Relaxed structures: PtTeS on ZrSeS

In the stack, the two sheets are strained by up to about 3% to share a cell.

The stack (Pt7S14Se7Te7Zr7), relaxed in r2SCAN+rVV10:
42
Lattice="9.9104 0 0 -4.9552 8.5827 0 0 0 22.8698" pbc="T T F"
Se 2.124 0.407 7.003
Se 8.495 1.634 7.004
Se 4.955 2.861 7.005
Se 1.416 4.086 7.004
Se -2.126 5.313 7.004
Se 4.248 6.541 7.003
Se 0.708 7.766 7.004
Zr 0 0 8.623
Zr 6.372 1.227 8.622
Zr 2.831 2.45 8.62
Zr -0.709 3.677 8.619
Zr 5.662 4.906 8.621
Zr 2.126 6.132 8.619
Zr -1.417 7.358 8.621
S 4.241 0.819 10.005
S 0.717 2.039 9.999
S 7.082 3.262 10.002
S 3.545 4.505 9.997
S -0.004 5.72 9.983
S -3.545 6.945 10.007
S 2.831 8.179 10.004
S 5.975 0.989 13.21
S -0.408 2.215 13.214
S 3.14 3.431 13.215
S 6.68 4.671 13.21
S 0.315 5.894 13.227
S 3.853 7.112 13.211
S -2.52 8.348 13.208
Pt 0.309 0.169 14.422
Pt 3.85 1.397 14.425
Pt 7.388 2.623 14.425
Pt 1.018 3.845 14.426
Pt 4.559 5.075 14.424
Pt -1.815 6.302 14.424
Pt 1.727 7.527 14.425
Te 8.098 0.581 15.877
Te 1.726 1.802 15.876
Te 5.265 3.031 15.88
Te -1.107 4.258 15.876
Te 2.434 5.483 15.876
Te 5.972 6.71 15.874
Te -0.397 7.935 15.877
